Relaxed crystal structures

CaPtF6 (R-3), relaxed in r2SCAN0:
{"group": "R-3", "cell": {"a": 5.294, "c": 14.746}, "sites": [["Ca", "3a", 0, 0, 0], ["Pt", "3b", 0, 0, 0.5], ["F", "18f", 0.032, 0.3821, 0.243]]}

Ca8Pt7SnF48 (R-3), relaxed in r2SCAN0:
{"group": "R-3", "cell": {"a": 10.645, "c": 29.482}, "sites": [["Ca", "6c", 0, 0, 0.2497], ["Ca", "18f", 0.0052, 0.5021, 0.7492], ["Pt", "3a", 0, 0, 0], ["Pt", "9d", 0.5, 0, 0.5], ["Pt", "9e", 0.5, 0, 0], ["Sn", "3b", 0, 0, 0.5], ["F", "18f", 0.0008, 0.1461, 0.0383], ["F", "18f", 0.0095, 0.6504, 0.5382], ["F", "18f", 0.0101, 0.6521, 0.0376], ["F", "18f", 0.016, 0.1941, 0.3719], ["F", "18f", 0.0171, 0.1909, 0.8715], ["F", "18f", 0.0202, 0.1579, 0.5387], ["F", "18f", 0.0258, 0.8422, 0.7949], ["F", "18f", 0.0266, 0.8446, 0.2952]]}

Ca8NiPt7F48 (R-3), relaxed in r2SCAN0:
{"group": "R-3", "cell": {"a": 10.502, "c": 29.278}, "sites": [["Ca", "6c", 0, 0, 0.25], ["Ca", "18f", 0.0081, 0.5023, 0.7486], ["Ni", "3a", 0, 0, 0], ["Pt", "3b", 0, 0, 0.5], ["Pt", "9d", 0.5, 0, 0.5], ["Pt", "9e", 0.5, 0, 0], ["F", "18f", 0.0028, 0.6475, 0.5393], ["F", "18f", 0.0038, 0.6482, 0.0392], ["F", "18f", 0.0045, 0.138, 0.0348], ["F", "18f", 0.014, 0.1888, 0.3713], ["F", "18f", 0.0182, 0.1566, 0.5384], ["F", "18f", 0.0188, 0.1869, 0.8722], ["F", "18f", 0.0194, 0.8367, 0.2954], ["F", "18f", 0.0197, 0.8369, 0.7953]]}

Ca8NiPt7F48 (R-3), relaxed in r2SCAN:
{"group": "R-3", "cell": {"a": 10.391, "c": 29.508}, "sites": [["Ca", "6c", 0, 0, 0.25], ["Ca", "18f", 0.0092, 0.5022, 0.7485], ["Ni", "3a", 0, 0, 0], ["Pt", "3b", 0, 0, 0.5], ["Pt", "9d", 0.5, 0, 0.5], ["Pt", "9e", 0.5, 0, 0], ["F", "18f", 0.0025, 0.3524, 0.9604], ["F", "18f", 0.0041, 0.3528, 0.4605], ["F", "18f", 0.0044, 0.8631, 0.9649], ["F", "18f", 0.0135, 0.1576, 0.5386], ["F", "18f", 0.0131, 0.83, 0.2951], ["F", "18f", 0.0134, 0.8312, 0.7953], ["F", "18f", 0.0138, 0.1827, 0.3715], ["F", "18f", 0.0206, 0.1814, 0.8729]]}

Ca8Pt7VF48 (R-3), relaxed in r2SCAN0:
{"group": "R-3", "cell": {"a": 10.616, "c": 29.343}, "sites": [["Ca", "6c", 0, 0, 0.2498], ["Ca", "18f", 0.0007, 0.4999, 0.2499], ["Pt", "3a", 0, 0, 0], ["Pt", "9d", 0.5, 0, 0.5], ["Pt", "9e", 0.5, 0, 0], ["V", "3b", 0, 0, 0.5], ["F", "18f", 0.0076, 0.6493, 0.5387], ["F", "18f", 0.0077, 0.6502, 0.0383], ["F", "18f", 0.0093, 0.151, 0.0383], ["F", "18f", 0.0156, 0.1909, 0.8714], ["F", "18f", 0.0175, 0.1917, 0.3721], ["F", "18f", 0.0205, 0.1486, 0.5366], ["F", "18f", 0.0236, 0.8405, 0.7951], ["F", "18f", 0.0244, 0.8422, 0.2953]]}

Ca8Pt6Al(PF6)F42 (R-3), no spin, relaxed in r2SCAN0:
{"group": "R-3", "cell": {"a": 10.495, "c": 29.083}, "sites": [["Ca", "6c", 0, 0, 0.2496], ["Ca", "18f", -0.0216, 0.4953, 0.7547], ["P", "3a", 0, 0, 0], ["Al", "3b", 0, 0, 0.5], ["Pt", "9d", 0.5, 0, 0.5], ["Pt", "9e", 0.5, 0, 0], ["F", "18f", 0.0036, 0.6441, 0.5412], ["F", "18f", 0.0042, 0.649, 0.0392], ["F", "18f", 0.0376, 0.1392, 0.0319], ["F", "18f", 0.0143, 0.1858, 0.3709], ["F", "18f", -0.0078, 0.1353, 0.536], ["F", "18f", 0.0141, 0.1888, 0.8717], ["F", "18f", 0.0195, 0.836, 0.2949], ["F", "18f", 0.0169, 0.8352, 0.796]]}

Ca8Pt6BNF48 (R-3), no spin, relaxed in r2SCAN0:
{"group": "R-3", "cell": {"a": 10.437, "c": 28.585}, "sites": [["Ca", "6c", 0, 0, 0.25], ["Ca", "18f", -0.058, 0.4809, 0.762], ["N", "3a", 0, 0, 0], ["B", "3b", 0, 0, 0.5], ["Pt", "9d", 0.5, 0, 0.5], ["Pt", "9e", 0.5, 0, 0], ["F", "18f", 0.0138, 0.6407, 0.5455], ["F", "18f", 0.011, 0.6437, 0.0441], ["F", "18f", 0.0202, 0.1289, 0.031], ["F", "18f", 0.0113, 0.1809, 0.3699], ["F", "18f", -0.0687, 0.0761, 0.5327], ["F", "18f", -0.0051, 0.1938, 0.8672], ["F", "18f", 0.016, 0.8325, 0.2949], ["F", "18f", 0.0118, 0.8314, 0.7967]]}

Ca8Pt6SbBF48 (R-3), no spin, relaxed in r2SCAN0:
{"group": "R-3", "cell": {"a": 10.431, "c": 28.549}, "sites": [["Ca", "6c", 0, 0, 0.2504], ["Ca", "18f", -0.0563, 0.4806, 0.7614], ["Sb", "3a", 0, 0, 0], ["B", "3b", 0, 0, 0.5], ["Pt", "9d", 0.5, 0, 0.5], ["Pt", "9e", 0.5, 0, 0], ["F", "18f", 0.0084, 0.6414, 0.5443], ["F", "18f", 0.0066, 0.6421, 0.0439], ["F", "18f", 0.0504, 0.1657, 0.0382], ["F", "18f", 0.0136, 0.1783, 0.3699], ["F", "18f", -0.0657, 0.079, 0.5329], ["F", "18f", -0.0007, 0.1943, 0.8692], ["F", "18f", 0.0141, 0.8295, 0.2949], ["F", "18f", 0.0116, 0.8329, 0.7971]]}

Ca8Pt7SiF48 (R-3), relaxed in r2SCAN0:
{"group": "R-3", "cell": {"a": 10.546, "c": 29.189}, "sites": [["Ca", "6c", 0, 0, 0.2498], ["Ca", "18f", 0.0066, 0.5015, 0.2487], ["Pt", "3a", 0, 0, 0], ["Pt", "9d", 0.5, 0, 0.5], ["Pt", "9e", 0.5, 0, 0], ["Si", "3b", 0, 0, 0.5], ["F", "18f", 0.0037, 0.6472, 0.5394], ["F", "18f", 0.0036, 0.6478, 0.0391], ["F", "18f", 0.0142, 0.189, 0.8712], ["F", "18f", 0.0168, 0.1555, 0.0384], ["F", "18f", 0.0197, 0.1888, 0.3727], ["F", "18f", 0.0197, 0.8365, 0.7953], ["F", "18f", 0.0207, 0.8388, 0.2955], ["F", "18f", 0.0242, 0.1404, 0.5334]]}

Ca8Pt7GeF48 (R-3), relaxed in r2SCAN0:
{"group": "R-3", "cell": {"a": 10.595, "c": 29.267}, "sites": [["Ca", "6c", 0, 0, 0.2498], ["Ca", "18f", 0.0028, 0.5007, 0.2494], ["Pt", "3a", 0, 0, 0], ["Pt", "9d", 0.5, 0, 0.5], ["Pt", "9e", 0.5, 0, 0], ["Ge", "3b", 0, 0, 0.5], ["F", "18f", 0.0059, 0.6482, 0.539], ["F", "18f", 0.0064, 0.6493, 0.0387], ["F", "18f", 0.0121, 0.1526, 0.0384], ["F", "18f", 0.0153, 0.1904, 0.8714], ["F", "18f", 0.018, 0.1905, 0.3722], ["F", "18f", 0.0202, 0.1462, 0.5354], ["F", "18f", 0.0221, 0.8391, 0.7953], ["F", "18f", 0.0232, 0.8409, 0.2952]]}

Ca8Pt7CF48 (R-3), relaxed in r2SCAN0:
{"group": "R-3", "cell": {"a": 10.396, "c": 29.073}, "sites": [["Ca", "6c", 0, 0, 0.25], ["Ca", "18f", 0.0165, 0.5034, 0.2471], ["Pt", "3a", 0, 0, 0], ["Pt", "9d", 0.5, 0, 0.5], ["Pt", "9e", 0.5, 0, 0], ["C", "3b", 0, 0, 0.5], ["F", "18f", 0.0003, 0.6467, 0.54], ["F", "18f", 0.0041, 0.3555, 0.96], ["F", "18f", 0.0068, 0.124, 0.5305], ["F", "18f", 0.0113, 0.1855, 0.8707], ["F", "18f", 0.0144, 0.8331, 0.296], ["F", "18f", 0.0148, 0.8311, 0.7952], ["F", "18f", 0.0241, 0.1844, 0.3737], ["F", "18f", 0.0277, 0.1622, 0.0386]]}

Ca8Pt7TiF48 (R-3), relaxed in r2SCAN0:
{"group": "R-3", "cell": {"a": 10.622, "c": 29.369}, "sites": [["Ca", "6c", 0, 0, 0.2497], ["Ca", "18f", 0.0014, 0.5008, 0.7498], ["Pt", "3a", 0, 0, 0], ["Pt", "9d", 0.5, 0, 0.5], ["Pt", "9e", 0.5, 0, 0], ["Ti", "3b", 0, 0, 0.5], ["F", "18f", 0.0062, 0.1493, 0.0383], ["F", "18f", 0.0077, 0.6492, 0.5387], ["F", "18f", 0.0083, 0.6507, 0.0381], ["F", "18f", 0.0162, 0.1907, 0.8714], ["F", "18f", 0.0171, 0.1924, 0.3721], ["F", "18f", 0.0227, 0.1521, 0.5368], ["F", "18f", 0.0239, 0.8406, 0.7951], ["F", "18f", 0.0249, 0.8428, 0.2952]]}

Ca2BNF12 (R-3m), no spin, relaxed in r2SCAN0:
{"group": "R-3m", "cell": {"a": 5.53, "c": 25.921}, "sites": [["B", "3a", 0, 0, 0], ["N", "3b", 0, 0, 0.5], ["Ca", "6c", 0, 0, 0.2624], ["F", "18h", -0.1357, 0.1357, 0.0357], ["F", "18h", -0.1301, 0.1301, 0.5339]]}

CaCF6 (Fm-3m), no spin, relaxed in r2SCAN0:
{"group": "Fm-3m", "cell": {"a": 7.522}, "sites": [["C", "4a", 0, 0, 0], ["Ca", "4b", 0.5, 0.5, 0.5], ["F", "24e", 0.2029, 0, 0]]}
